Relaxed point defects in GaInN2 (P-4m2)

Each is one defect in a periodic cell, named by the atoms that it adds and removes. Nearby atoms may have rearranged, and its site needn't be the most stable one. Unless it was free, the lattice is the bulk crystal's, which may come from another functional.

One N vacancy (Ga16In16N31, charge +1), loosely relaxed in r2SCAN:
63
Lattice="0 0 -9.586 6.6787 6.6787 -4.793 6.6787 -6.6787 -4.793" pbc="T T T"
In 11.668 -1.687 -16.751
N 11.699 0.015 -15.462
N 8.33 -3.338 -15.419
N 8.351 0.004 -15.44
N 8.352 3.336 -15.44
Ga 10.008 -3.338 -14.358
Ga 10.029 0.02 -14.397
Ga 10.028 3.32 -14.395
N 10.011 -1.653 -13.333
N 6.678 -1.591 -13.286
N 6.677 1.67 -13.302
N 10.028 1.669 -13.315
N 6.677 4.929 -13.286
In 5.179 -5.008 -12.055
In 8.183 -5.009 -12.042
In 4.992 -1.651 -11.956
In 8.366 -1.655 -11.958
In 4.999 1.67 -11.973
In 8.359 1.671 -11.974
N 5.02 -3.353 -10.666
N 8.34 -3.351 -10.66
N 1.652 -0.002 -10.625
N 4.997 0.014 -10.616
N 8.361 0.012 -10.618
N 11.705 -0.005 -10.627
N 4.995 3.328 -10.616
N 8.363 3.329 -10.617
Ga 6.679 -3.337 -9.593
Ga 3.333 0 -9.565
Ga 6.68 0.013 -9.574
Ga 10.027 -0.002 -9.566
Ga 6.679 3.332 -9.578
N 6.675 -5.009 -8.535
N 3.333 -1.686 -8.54
N 6.677 -1.671 -8.535
N 10.021 -1.685 -8.535
N 3.25 1.671 -8.513
N 6.677 1.673 -8.511
N 10.103 1.67 -8.514
N 6.677 5.014 -8.536
In 5.023 -5.01 -7.19
In 8.331 -5.01 -7.193
In 1.688 -1.685 -7.167
In 8.352 -1.651 -7.209
In 5.003 -1.648 -7.211
In 4.967 1.669 -7.203
In 8.387 1.671 -7.203
In 5.003 4.989 -7.213
In 8.351 4.99 -7.21
N 1.663 0.011 -5.868
N 5.005 0.004 -5.853
N 5.004 3.335 -5.855
N 5.028 -3.335 -5.835
Ga 6.679 -3.09 -4.882
Ga 6.678 6.426 -4.884
Ga 3.35 -3.336 -4.772
Ga 0.002 0 -4.804
Ga 3.329 0.016 -4.805
Ga 6.677 0.051 -4.809
Ga 3.328 3.32 -4.805
Ga 6.676 3.288 -4.812
N 3.344 -1.655 -3.739
N 3.328 1.669 -3.725

One Ga vacancy (Ga15In16N32, charge -3), relaxed in r2SCAN:
63
Lattice="0 0 -9.586 6.6787 6.6787 -4.793 6.6787 -6.6787 -4.793" pbc="T T T"
N 8.34 -3.326 -15.442
N 8.353 0.001 -15.449
N 11.68 0 -15.431
N 8.34 3.327 -15.441
Ga 10.019 0 -14.368
Ga 6.678 -3.315 -14.346
Ga 6.678 3.316 -14.347
N 10.007 -1.69 -13.342
N 6.678 -1.612 -13.331
N 6.679 1.612 -13.33
N 10.007 1.69 -13.342
N 6.675 -4.772 -13.201
N 6.675 4.772 -13.201
In 5.031 -5.015 -12.012
In 8.324 -5.016 -12.017
In 5.01 -1.67 -11.986
In 8.348 -1.67 -11.985
In 11.697 -1.65 -11.958
In 5.009 1.67 -11.985
In 8.348 1.67 -11.984
In 11.697 1.651 -11.957
In 5.031 5.015 -12.012
In 8.324 5.017 -12.017
N 1.92 0 -10.78
N 11.451 0 -10.773
N 4.987 -3.328 -10.624
N 8.37 -3.329 -10.628
N 5.069 0 -10.641
N 8.299 0 -10.64
N 4.987 3.328 -10.624
N 8.37 3.329 -10.628
Ga 3.323 -3.323 -9.587
Ga 6.679 -3.339 -9.602
Ga 3.366 0 -9.622
Ga 6.683 0 -9.583
Ga 10 0 -9.618
Ga 3.323 3.324 -9.587
Ga 6.679 3.34 -9.602
N 6.678 -5.001 -8.541
N 3.35 -1.66 -8.527
N 6.678 -1.671 -8.523
N 10.006 -1.662 -8.525
N 3.35 1.661 -8.527
N 6.678 1.672 -8.523
N 10.006 1.663 -8.525
N 6.679 5.002 -8.541
In 5.003 -1.676 -7.193
In 8.354 -1.677 -7.192
In 5.003 1.676 -7.193
In 8.354 1.677 -7.193
N 5.019 -3.326 -5.858
N 5.008 0 -5.863
N 5.019 3.326 -5.858
N 1.677 0 -5.849
Ga 3.355 -3.354 -4.797
Ga 0 0.001 -4.798
Ga 3.338 0.001 -4.785
Ga 6.68 0.001 -4.804
Ga 3.354 3.355 -4.797
N 3.35 -1.69 -3.76
N 3.35 1.691 -3.759
In 1.662 -1.652 -2.372
In 1.662 1.651 -2.372

One Ga vacancy (Ga15In16N32, charge -2, atomic moments summing to 0.7 μB), loosely relaxed in r2SCAN:
63
Lattice="0 0 -9.586 6.6787 6.6787 -4.793 6.6787 -6.6787 -4.793" pbc="T T T"
In 11.684 1.656 -16.792
N 8.34 -3.329 -15.444
N 8.353 -0.001 -15.446
N 11.683 -0.003 -15.432
N 8.339 3.329 -15.443
Ga 6.677 -3.296 -14.374
Ga 10.019 -0.001 -14.368
Ga 6.676 3.304 -14.365
Ga 10.004 3.351 -14.384
N 10.011 -1.688 -13.34
N 6.677 -1.623 -13.325
N 6.677 1.617 -13.329
N 10.011 1.688 -13.343
N 6.678 -4.735 -13.173
N 6.677 4.759 -13.193
In 5.004 -1.666 -11.985
In 8.354 -1.665 -11.985
In 11.698 -1.651 -11.959
In 5.006 1.668 -11.987
In 8.351 1.668 -11.987
In 11.695 1.653 -11.963
In 5.015 5.015 -12.006
N 1.929 0.005 -10.78
N 11.451 0.003 -10.764
N 4.993 -3.332 -10.635
N 8.364 -3.33 -10.634
N 5.065 0 -10.644
N 8.299 0 -10.642
N 4.99 3.329 -10.631
N 8.364 3.33 -10.633
Ga 6.678 -3.341 -9.599
Ga 3.379 0.002 -9.609
Ga 6.682 0 -9.581
Ga 9.988 0.001 -9.611
Ga 3.326 3.327 -9.589
Ga 6.677 3.339 -9.6
Ga 10.028 3.327 -9.591
Ga 6.679 6.677 -9.588
N 6.677 -5.004 -8.54
N 3.352 -1.662 -8.533
N 6.678 -1.674 -8.526
N 10.004 -1.665 -8.53
N 3.352 1.662 -8.527
N 6.678 1.672 -8.526
N 10.004 1.664 -8.528
N 6.678 5.002 -8.538
In 1.663 -1.662 -7.215
In 5.004 -1.674 -7.195
In 8.353 -1.673 -7.194
In 1.673 1.66 -7.206
In 5.008 1.674 -7.192
In 8.35 1.674 -7.193
N 5.016 -3.328 -5.859
N 5.008 -0.002 -5.86
N 5.017 3.329 -5.859
N 1.676 -0.002 -5.848
Ga 3.34 -0.001 -4.785
Ga 6.681 -0.002 -4.806
Ga 3.354 3.353 -4.8
N 3.343 -1.688 -3.754
N 3.346 1.688 -3.759
In 1.657 -1.655 -2.375
In 1.663 1.659 -2.383

One In vacancy (Ga16In15N32, charge -3), loosely relaxed in r2SCAN:
63
Lattice="0 0 -9.586 6.6787 6.6787 -4.793 6.6787 -6.6787 -4.793" pbc="T T T"
In 11.71 -1.645 -16.778
N 8.349 -3.318 -15.472
N 8.345 0.006 -15.433
N 11.694 0.013 -15.419
N 8.346 3.331 -15.434
Ga 6.692 -6.638 -14.375
Ga 6.699 -3.382 -14.373
Ga 10.021 -0.005 -14.381
N 6.688 -5.011 -13.405
N 6.689 -1.677 -13.34
N 10.001 -1.676 -13.341
N 6.682 1.668 -13.326
N 10.01 1.669 -13.325
N 6.69 5.014 -13.341
In 5.161 -5.01 -12.004
In 8.346 -1.816 -11.961
In 5.03 -1.694 -11.983
In 11.66 -1.694 -11.983
In 5.014 1.668 -11.969
In 8.347 1.669 -11.977
In 11.676 1.669 -11.966
N 1.667 -0.023 -10.679
N 5.024 -0.021 -10.663
N 8.347 -0.016 -10.658
N 11.668 -0.02 -10.66
N 5.029 3.359 -10.665
N 8.349 3.353 -10.659
N 5.016 -3.354 -10.627
N 8.345 -3.342 -10.563
Ga 6.721 -3.359 -9.591
Ga 9.971 -3.353 -9.594
Ga 3.343 -3.336 -9.588
Ga 3.317 0.041 -9.582
Ga 6.675 0.001 -9.586
Ga 10.016 0.003 -9.585
Ga 3.323 3.298 -9.585
Ga 6.678 3.336 -9.586
Ga 10.017 3.335 -9.585
N 3.321 1.67 -8.616
N 6.656 -5.012 -8.494
N 3.323 -1.664 -8.547
N 6.654 -1.651 -8.511
N 10.034 -1.649 -8.512
N 6.652 1.669 -8.512
N 10.036 1.669 -8.509
N 6.654 4.986 -8.509
In 8.345 -5.01 -7.189
In 8.345 -1.659 -7.207
In 4.982 -1.65 -7.189
In 1.667 -1.525 -7.169
In 4.848 1.668 -7.212
In 8.344 1.668 -7.198
In 8.346 4.997 -7.207
N 4.993 -3.322 -5.864
N 1.666 0 -5.77
N 4.996 0.011 -5.835
N 4.997 3.325 -5.835
Ga 0.041 0.012 -4.798
Ga 3.292 0.017 -4.799
Ga 6.667 -0.007 -4.796
Ga 6.67 3.342 -4.795
N 3.356 -1.69 -3.72
N 3.353 1.671 -3.704

One In vacancy (Ga16In15N32, charge -2, atomic moments summing to 0.7 μB), loosely relaxed in r2SCAN:
63
Lattice="0 0 -9.586 6.6787 6.6787 -4.793 6.6787 -6.6787 -4.793" pbc="T T T"
In 11.702 -1.65 -16.779
N 8.349 -3.322 -15.469
N 8.346 0.005 -15.437
N 11.683 0.015 -15.43
N 8.345 3.332 -15.438
Ga 6.692 -6.631 -14.374
Ga 6.698 -3.389 -14.372
Ga 10.015 -0.005 -14.38
Ga 10.012 3.343 -14.379
N 6.698 -5.01 -13.385
N 6.682 -1.681 -13.339
N 10.008 -1.681 -13.339
N 6.684 1.668 -13.325
N 10.007 1.669 -13.324
N 6.682 5.019 -13.34
In 5.137 -5.009 -12.019
In 8.344 -1.819 -11.994
In 5.022 -1.689 -11.985
In 5.026 1.668 -11.959
In 8.346 1.669 -11.977
In 11.665 1.669 -11.958
N 1.667 -0.02 -10.675
N 5.019 -0.021 -10.659
N 8.347 -0.043 -10.669
N 11.672 -0.02 -10.658
N 5.024 3.359 -10.662
N 8.348 3.38 -10.67
N 5.003 -3.354 -10.636
N 8.346 -3.332 -10.521
Ga 6.669 -6.651 -9.571
Ga 6.667 -3.363 -9.57
Ga 3.317 0.048 -9.579
Ga 6.673 -0.004 -9.594
Ga 10.018 -0.004 -9.592
Ga 3.323 3.29 -9.582
Ga 6.675 3.342 -9.593
N 3.31 1.67 -8.592
N 6.65 -5.007 -8.487
N 3.329 -1.66 -8.545
N 6.665 -1.66 -8.523
N 10.024 -1.665 -8.527
N 6.664 1.669 -8.531
N 10.024 1.668 -8.527
N 6.665 5.001 -8.525
In 4.99 -1.655 -7.192
In 8.346 -1.664 -7.199
In 1.666 -1.521 -7.2
In 4.874 1.667 -7.227
In 8.343 1.669 -7.201
In 4.99 4.99 -7.192
In 8.344 5.001 -7.199
N 4.997 -3.321 -5.863
N 5.009 0.011 -5.844
N 5.01 3.324 -5.845
N 1.667 -0.008 -5.73
Ga 3.34 -3.338 -4.8
Ga 3.344 0.023 -4.779
Ga 6.676 -0.006 -4.795
Ga 3.346 3.308 -4.78
Ga 6.676 3.342 -4.794
N 3.345 -1.681 -3.732
N 3.362 1.666 -3.697
In 1.668 1.669 -2.391

One interstitial N atom (Ga16In16N33, charge +1, atomic moments summing to 1.4 μB), loosely relaxed in r2SCAN:
65
Lattice="0 0 -9.586 6.6787 6.6787 -4.793 6.6787 -6.6787 -4.793" pbc="T T T"
In 11.502 1.673 -16.605
N 8.345 -3.31 -15.479
N 8.353 0.017 -15.463
N 8.353 3.321 -15.462
N 11.676 -0.035 -15.39
Ga 9.998 -3.333 -14.398
Ga 9.985 -0.015 -14.36
Ga 9.983 3.35 -14.356
N 9.98 -1.686 -13.333
N 6.678 -1.529 -13.329
N 6.679 1.67 -13.313
N 10.014 1.667 -13.322
N 6.679 4.87 -13.332
N 6.686 -5.664 -13.102
N 6.671 -4.354 -13.088
In 5.025 -1.664 -11.976
In 8.334 -1.666 -11.977
In 5.011 1.67 -11.977
In 8.349 1.67 -11.977
In 5.026 5.006 -11.978
In 8.333 5.006 -11.978
N 1.672 -0.031 -10.686
N 11.691 -0.031 -10.686
N 4.994 -3.302 -10.593
N 8.366 -3.304 -10.594
N 5 0.003 -10.638
N 8.363 0.002 -10.639
N 4.998 3.338 -10.638
N 8.361 3.338 -10.638
Ga 6.68 -3.332 -9.571
Ga 3.324 -0.007 -9.602
Ga 6.682 0.002 -9.608
Ga 10.038 -0.007 -9.602
Ga 6.68 3.339 -9.606
Ga 6.681 6.67 -9.568
N 3.305 1.671 -8.556
N 6.678 1.67 -8.563
N 10.054 1.67 -8.554
N 6.679 -5.009 -8.544
N 3.302 -1.655 -8.538
N 6.68 -1.657 -8.543
N 10.055 -1.656 -8.537
N 6.679 4.996 -8.54
In 5.02 -5.011 -7.203
In 8.339 -5.01 -7.203
In 4.989 -1.633 -7.242
In 8.371 -1.633 -7.242
In 5.021 1.67 -7.236
In 8.337 1.669 -7.237
In 4.987 4.971 -7.242
In 8.373 4.97 -7.241
In 1.857 1.67 -7.02
N 5.015 -3.31 -5.894
N 5.01 0.017 -5.876
N 5.008 3.322 -5.876
N 1.686 -0.036 -5.801
Ga 6.681 6.362 -4.952
Ga 6.68 -3.022 -4.946
Ga 3.362 -3.334 -4.813
Ga 3.376 -0.016 -4.773
Ga 6.681 0.074 -4.82
Ga 3.376 3.35 -4.771
Ga 6.68 3.265 -4.821
N 3.377 -1.687 -3.745
N 3.344 1.667 -3.735

One interstitial N atom (Ga16In16N33, charge +3), loosely relaxed in r2SCAN:
65
Lattice="0 0 -9.586 6.6787 6.6787 -4.793 6.6787 -6.6787 -4.793" pbc="T T T"
In 11.308 1.643 -16.458
N 8.336 -3.321 -15.481
N 8.339 -0.003 -15.452
N 8.341 3.309 -15.454
N 11.671 -0.075 -15.376
Ga 9.993 -3.342 -14.394
Ga 9.954 -0.043 -14.329
Ga 9.961 3.348 -14.336
N 6.344 -5.497 -13.297
N 6.977 -4.545 -13.274
N 9.958 -1.705 -13.325
N 6.669 -1.57 -13.314
N 6.668 1.654 -13.297
N 10.005 1.653 -13.319
N 6.666 4.878 -13.314
In 5.008 -1.668 -11.964
In 8.328 -1.666 -11.959
In 4.997 1.652 -11.964
In 8.342 1.656 -11.964
In 11.689 1.655 -11.997
In 5.006 4.974 -11.963
In 8.33 4.979 -11.965
N 11.678 -0.051 -10.685
N 1.635 -0.042 -10.666
N 4.996 -3.309 -10.596
N 8.348 -3.297 -10.582
N 4.977 -0.013 -10.629
N 8.349 -0.009 -10.628
N 4.986 3.318 -10.63
N 8.36 3.322 -10.629
Ga 6.668 -3.35 -9.552
Ga 3.307 -0.034 -9.594
Ga 6.661 -0.019 -9.609
Ga 10.018 -0.026 -9.599
Ga 6.673 3.33 -9.61
Ga 6.673 6.656 -9.552
N 6.664 1.655 -8.576
N 6.665 -5.025 -8.539
N 3.286 -1.673 -8.53
N 6.663 -1.675 -8.54
N 10.049 -1.664 -8.53
N 3.293 1.655 -8.548
N 10.042 1.655 -8.543
N 6.669 4.982 -8.538
In 4.97 -1.636 -7.251
In 8.362 -1.625 -7.264
In 4.968 4.934 -7.264
In 8.323 -5.028 -7.207
In 5.051 1.651 -7.223
In 8.279 1.654 -7.226
In 8.366 4.945 -7.249
In 2.031 1.661 -6.873
N 5.023 -3.328 -5.874
N 5 -0.004 -5.865
N 5.003 3.312 -5.866
N 1.669 -0.064 -5.798
Ga 6.682 -2.888 -5.062
Ga 6.654 6.191 -5.064
Ga 3.353 -3.336 -4.803
Ga 6.665 0.071 -4.804
Ga 6.673 3.234 -4.805
Ga 3.379 -0.041 -4.747
Ga 3.385 3.35 -4.743
N 3.37 -1.701 -3.734
N 3.33 1.655 -3.731

One interstitial N atom (Ga16In16N33, charge -1), loosely relaxed in r2SCAN:
65
Lattice="0 0 -9.586 6.6787 6.6787 -4.793 6.6787 -6.6787 -4.793" pbc="T T T"
In 11.733 -1.613 -16.776
In 11.634 1.669 -16.705
N 8.355 -3.306 -15.505
N 8.352 0.023 -15.47
N 8.352 3.316 -15.471
N 11.649 -0.018 -15.347
Ga 9.991 -3.336 -14.41
Ga 9.978 -0.014 -14.351
Ga 9.979 3.348 -14.353
N 6.678 -1.508 -13.353
N 6.678 4.843 -13.353
N 9.966 -1.698 -13.329
N 6.679 1.669 -13.324
N 9.989 1.668 -13.311
N 6.682 -5.795 -12.982
N 6.686 -4.228 -12.984
In 5.056 -1.723 -11.983
In 8.305 -1.727 -11.985
In 5.024 1.671 -11.97
In 8.337 1.671 -11.97
In 11.688 1.668 -12.004
N 1.676 -0.032 -10.71
N 5.007 -0.013 -10.652
N 8.355 -0.015 -10.653
N 11.684 -0.035 -10.712
N 5.004 3.355 -10.651
N 8.354 3.356 -10.651
N 4.972 -3.321 -10.556
N 8.389 -3.321 -10.552
Ga 6.679 -6.677 -9.572
Ga 6.681 -3.339 -9.574
Ga 3.316 -0.004 -9.617
Ga 6.682 -0.003 -9.609
Ga 10.046 -0.005 -9.616
Ga 6.68 3.344 -9.609
N 3.315 1.669 -8.572
N 6.68 1.671 -8.561
N 10.047 1.669 -8.57
N 6.677 -5.007 -8.53
N 6.679 -1.65 -8.537
N 3.288 -1.644 -8.537
N 10.069 -1.645 -8.534
N 6.678 4.991 -8.536
In 8.347 -5.008 -7.211
In 1.625 -1.61 -7.19
In 4.983 -1.637 -7.243
In 8.375 -1.638 -7.243
In 4.997 1.67 -7.247
In 8.364 1.67 -7.247
In 4.981 4.976 -7.244
In 8.375 4.976 -7.24
In 1.732 1.669 -7.117
N 5.007 -3.307 -5.919
N 5.008 0.022 -5.885
N 5.008 3.317 -5.885
N 1.708 -0.017 -5.758
Ga 6.682 -3.128 -4.882
Ga 6.681 6.464 -4.882
Ga 3.368 -3.336 -4.824
Ga 3.381 -0.013 -4.767
Ga 6.679 0.07 -4.832
Ga 3.381 3.348 -4.766
Ga 6.68 3.265 -4.834
N 3.391 -1.697 -3.74
N 3.367 1.668 -3.723

One interstitial N atom (Ga16In16N33, charge -3), relaxed in r2SCAN:
65
Lattice="0 0 -9.586 6.6787 6.6787 -4.793 6.6787 -6.6787 -4.793" pbc="T T T"
N 13.353 -0.002 -16.795
N 8.389 -3.271 -15.521
N 8.389 3.268 -15.523
N 8.29 -0.001 -15.446
N 11.401 0 -15.252
Ga 9.997 -3.317 -14.38
Ga 9.997 3.316 -14.38
Ga 9.864 -0.001 -14.261
Ga 6.681 6.674 -14.148
N 6.68 -4.712 -13.504
N 6.68 4.711 -13.509
N 6.677 -1.608 -13.316
N 6.677 1.608 -13.316
N 9.951 -1.707 -13.238
N 9.951 1.706 -13.237
In 5.103 -5.098 -11.983
In 8.256 -5.099 -11.986
In 5.104 5.096 -11.982
In 8.256 5.096 -11.987
In 5.048 -1.725 -11.933
In 8.304 -1.726 -11.928
In 5.049 1.722 -11.932
In 8.304 1.723 -11.927
N 5.018 -3.382 -10.606
N 8.339 -3.385 -10.603
N 1.64 -0.001 -10.622
N 5.018 -0.002 -10.645
N 8.342 -0.002 -10.639
N 11.722 -0.002 -10.621
N 5.018 3.379 -10.606
N 8.338 3.383 -10.603
Ga 6.676 6.676 -9.809
Ga 6.678 -3.365 -9.556
Ga 3.314 -0.001 -9.618
Ga 6.678 -0.002 -9.589
Ga 10.05 -0.002 -9.617
Ga 6.678 3.362 -9.556
N 6.676 -5.036 -8.551
N 3.293 -1.662 -8.57
N 10.068 -1.664 -8.569
N 3.294 1.661 -8.571
N 10.067 1.66 -8.57
N 6.676 5.033 -8.551
N 6.678 -1.66 -8.533
N 6.678 1.657 -8.534
In 8.405 1.624 -7.251
In 5.024 -5.025 -7.188
In 8.331 -5.022 -7.188
In 4.955 -1.629 -7.247
In 8.405 -1.627 -7.25
In 4.955 1.624 -7.248
In 5.023 5.022 -7.189
In 8.332 5.021 -7.188
N 4.974 -3.274 -5.932
N 5.062 -0.002 -5.857
N 4.973 3.27 -5.933
N 1.952 -0.002 -5.673
Ga 6.683 -3.18 -4.912
Ga 6.683 3.177 -4.913
Ga 3.362 -3.318 -4.793
Ga 6.678 -0.001 -4.795
Ga 3.362 3.315 -4.794
Ga 3.489 -0.001 -4.678
N 3.399 -1.704 -3.658
N 3.399 1.702 -3.657

One interstitial N atom (Ga16In16N33, charge +2, atomic moments summing to 0.7 μB), loosely relaxed in r2SCAN:
65
Lattice="0 0 -9.586 6.6787 6.6787 -4.793 6.6787 -6.6787 -4.793" pbc="T T T"
In 11.389 1.62 -16.504
N 8.366 -3.309 -15.513
N 8.337 0 -15.452
N 8.342 3.315 -15.452
N 11.658 -0.082 -15.358
Ga 9.994 -3.346 -14.405
Ga 9.958 -0.045 -14.334
Ga 9.971 3.341 -14.347
N 9.952 -1.716 -13.329
N 6.671 -1.585 -13.323
N 6.666 1.653 -13.307
N 10 1.655 -13.321
N 6.662 4.894 -13.327
N 6.363 -5.557 -13.237
N 6.947 -4.494 -13.215
In 5.007 -1.676 -11.973
In 8.323 -1.667 -11.958
In 4.996 1.649 -11.972
In 8.339 1.661 -11.972
In 11.684 1.653 -12.001
In 5.011 4.977 -11.962
In 8.328 4.984 -11.976
N 11.646 -0.066 -10.723
N 1.623 -0.032 -10.661
N 4.999 -3.323 -10.607
N 8.364 -3.287 -10.563
N 4.973 -0.016 -10.633
N 8.339 -0.002 -10.631
N 4.997 3.313 -10.633
N 8.364 3.325 -10.632
Ga 6.673 -3.344 -9.554
Ga 3.298 -0.031 -9.594
Ga 6.656 -0.014 -9.606
Ga 10.02 -0.023 -9.61
Ga 6.678 3.327 -9.606
Ga 6.669 6.652 -9.553
N 6.665 1.655 -8.563
N 6.667 -5.024 -8.54
N 3.296 -1.675 -8.531
N 6.66 -1.669 -8.538
N 10.057 -1.654 -8.533
N 3.29 1.655 -8.545
N 10.044 1.654 -8.541
N 6.672 4.979 -8.536
In 8.367 -1.626 -7.262
In 4.963 4.932 -7.264
In 8.33 -5.025 -7.208
In 4.977 -1.657 -7.232
In 5.03 1.648 -7.218
In 8.302 1.659 -7.221
In 8.359 4.962 -7.233
In 1.947 1.689 -6.921
N 5.038 -3.341 -5.867
N 4.999 -0.009 -5.865
N 5.005 3.308 -5.866
N 1.663 -0.047 -5.814
Ga 6.722 -2.995 -5.007
Ga 6.616 6.298 -5.018
Ga 3.364 -3.341 -4.802
Ga 3.368 -0.034 -4.761
Ga 6.667 0.053 -4.804
Ga 6.673 3.253 -4.805
Ga 3.384 3.352 -4.746
N 3.36 -1.696 -3.736
N 3.333 1.652 -3.735

One interstitial N atom (Ga16In16N33, charge -2, atomic moments summing to 0.8 μB), loosely relaxed in r2SCAN:
65
Lattice="0 0 -9.586 6.6787 6.6787 -4.793 6.6787 -6.6787 -4.793" pbc="T T T"
N 8.378 -3.267 -15.493
N 8.378 3.265 -15.493
N 8.338 -0.001 -15.442
N 11.564 -0.002 -15.279
Ga 10.002 -3.318 -14.374
Ga 10.002 3.316 -14.375
Ga 6.678 -6.676 -14.283
Ga 9.955 -0.001 -14.297
N 6.673 -4.638 -13.44
N 6.674 4.634 -13.44
N 9.979 -1.691 -13.259
N 6.677 -1.576 -13.303
N 6.677 1.573 -13.303
N 9.979 1.689 -13.259
N 6.682 6.674 -12.388
In 5.097 -5.073 -11.997
In 8.261 -5.074 -11.999
In 5.097 5.069 -11.997
In 8.262 5.07 -11.999
In 5.036 -1.709 -11.944
In 8.319 -1.709 -11.942
In 5.036 1.707 -11.944
In 8.319 1.707 -11.942
N 5.015 -3.373 -10.609
N 8.344 -3.374 -10.608
N 1.646 -0.001 -10.628
N 5.007 -0.001 -10.637
N 8.351 -0.001 -10.633
N 11.711 -0.001 -10.63
N 5.014 3.37 -10.608
N 8.344 3.371 -10.607
Ga 6.679 -3.357 -9.56
Ga 3.315 -0.001 -9.602
Ga 6.678 -0.002 -9.594
Ga 10.044 -0.001 -9.601
Ga 6.679 3.354 -9.559
N 3.291 -1.665 -8.559
N 10.066 -1.665 -8.556
N 3.291 1.662 -8.559
N 10.066 1.662 -8.556
N 6.677 -5.008 -8.5
N 6.678 -1.659 -8.532
N 6.677 1.656 -8.532
N 6.677 5.005 -8.499
In 5.012 -5.001 -7.164
In 8.343 -5.001 -7.164
In 4.961 -1.634 -7.244
In 8.396 -1.633 -7.245
In 4.961 1.631 -7.244
In 8.396 1.63 -7.245
In 5.013 4.999 -7.164
In 8.343 4.999 -7.163
N 4.982 -3.268 -5.905
N 5.02 -0.002 -5.855
N 4.982 3.265 -5.905
N 1.793 -0.001 -5.692
Ga 6.682 -3.129 -4.884
Ga 6.682 3.126 -4.885
Ga 3.358 -3.318 -4.786
Ga 0.001 -0.002 -4.814
Ga 6.68 -0.002 -4.811
Ga 3.357 3.315 -4.786
Ga 3.403 -0.001 -4.713
N 3.373 -1.689 -3.674
N 3.374 1.688 -3.674

One interstitial Ga atom (Ga17In16N32, charge +3), loosely relaxed in r2SCAN:
65
Lattice="0 0 -9.586 6.6787 6.6787 -4.793 6.6787 -6.6787 -4.793" pbc="T T T"
In 11.66 1.655 -16.747
N 8.349 -3.42 -15.414
N 8.349 -0.03 -15.431
N 11.682 -0.023 -15.443
N 8.351 3.34 -15.43
Ga 6.686 0.023 -14.381
Ga 10.011 0.016 -14.381
Ga 6.688 3.291 -14.381
Ga 10.013 3.291 -14.38
N 6.742 -5.022 -13.327
N 6.677 -1.628 -13.3
N 10.019 -1.634 -13.3
N 6.688 1.657 -13.317
N 10.008 1.653 -13.321
N 6.677 4.941 -13.3
In 5.008 -1.683 -11.971
In 8.349 -1.66 -11.965
In 5.037 1.654 -11.978
In 8.351 1.655 -11.972
In 11.66 1.655 -11.978
In 5.009 4.992 -11.972
In 8.349 4.969 -11.966
N 5.005 -3.347 -10.65
N 8.349 -3.283 -10.566
N 5.068 -0.015 -10.643
N 8.351 -0.007 -10.627
N 11.635 -0.016 -10.644
N 1.674 0.052 -10.62
N 5.065 3.324 -10.644
N 8.349 3.317 -10.627
Ga 6.632 -3.308 -9.576
Ga 3.509 -0.18 -9.576
Ga 6.716 -0.009 -9.563
Ga 9.986 -0.011 -9.564
Ga 1.668 1.655 -9.581
Ga 6.713 3.315 -9.563
Ga 9.983 3.322 -9.563
Ga 3.507 3.489 -9.577
Ga 6.631 6.615 -9.578
N 6.599 -5.025 -8.589
N 3.34 -1.736 -8.508
N 6.671 -1.68 -8.503
N 10.024 -1.683 -8.504
N 3.271 1.656 -8.53
N 6.666 1.653 -8.512
N 10.03 1.655 -8.518
N 6.671 4.988 -8.504
In 5.009 -1.683 -7.178
In 8.348 -1.661 -7.199
In 5.034 1.654 -7.161
In 8.351 1.655 -7.178
In 5.01 4.993 -7.179
In 8.347 4.971 -7.198
In 1.667 1.653 -6.879
N 4.954 -3.352 -5.851
N 5.016 -0.02 -5.854
N 5.018 3.33 -5.855
N 1.67 -0.088 -5.773
Ga 6.509 -3.183 -4.78
Ga 3.386 -0.059 -4.783
Ga 3.388 3.368 -4.785
Ga 6.51 6.498 -4.779
N 3.415 1.655 -3.792
N 3.344 -1.687 -3.709
In 1.668 1.654 -2.697

One interstitial In atom (Ga16In17N32, charge +3), relaxed in r2SCAN:
65
Lattice="0 0 -9.586 6.6787 6.6787 -4.793 6.6787 -6.6787 -4.793" pbc="T T T"
In 11.683 -1.664 -16.777
In 11.605 1.67 -16.71
N 8.355 -3.299 -15.513
N 8.347 -0.003 -15.438
N 11.661 -0.022 -15.435
N 8.351 3.339 -15.437
Ga 6.697 0.035 -14.381
Ga 9.996 0.031 -14.38
Ga 6.701 3.306 -14.381
Ga 10 3.304 -14.38
N 6.61 -5.007 -13.253
N 6.678 -1.611 -13.303
N 10.015 -1.613 -13.302
N 6.689 1.671 -13.325
N 10.006 1.668 -13.326
N 6.678 4.951 -13.302
In 5.005 -1.677 -11.986
In 8.348 -1.653 -11.973
In 5.029 1.669 -12.001
In 8.349 1.67 -11.985
In 11.668 1.669 -12.002
In 8.348 4.992 -11.973
In 8.348 -5.007 -11.627
N 1.676 -0.045 -10.726
N 5.078 0 -10.673
N 11.62 0 -10.675
N 5.075 3.337 -10.672
N 4.986 -3.318 -10.641
N 8.351 -3.252 -10.554
N 8.35 0.007 -10.648
N 8.349 3.331 -10.648
Ga 6.621 -3.281 -9.584
Ga 3.547 -0.205 -9.597
Ga 13.143 -0.2 -9.588
Ga 6.718 0.017 -9.587
Ga 9.981 0.019 -9.587
In 1.666 1.663 -9.571
Ga 6.716 3.318 -9.587
Ga 9.982 3.321 -9.588
Ga 3.542 3.537 -9.593
Ga 6.617 6.618 -9.587
N 6.594 -5.01 -8.62
N 3.337 -1.729 -8.508
N 6.658 -1.646 -8.531
N 10.037 -1.645 -8.532
N 3.398 1.672 -8.457
N 6.68 1.668 -8.53
N 10.015 1.67 -8.53
N 6.658 4.983 -8.533
In 8.347 4.932 -7.251
In 5.013 -1.661 -7.192
In 8.348 -1.598 -7.249
In 8.349 1.668 -7.188
In 5.013 5 -7.194
In 5.088 1.669 -7.129
N 4.944 -3.341 -5.881
N 1.669 -0.086 -5.763
N 5.034 -0.02 -5.849
N 5.038 3.359 -5.849
Ga 6.47 -3.139 -4.797
Ga 3.399 -0.06 -4.794
Ga 3.404 3.399 -4.794
N 3.425 1.67 -3.829
N 3.358 -1.695 -3.739
In 1.672 1.667 -2.743
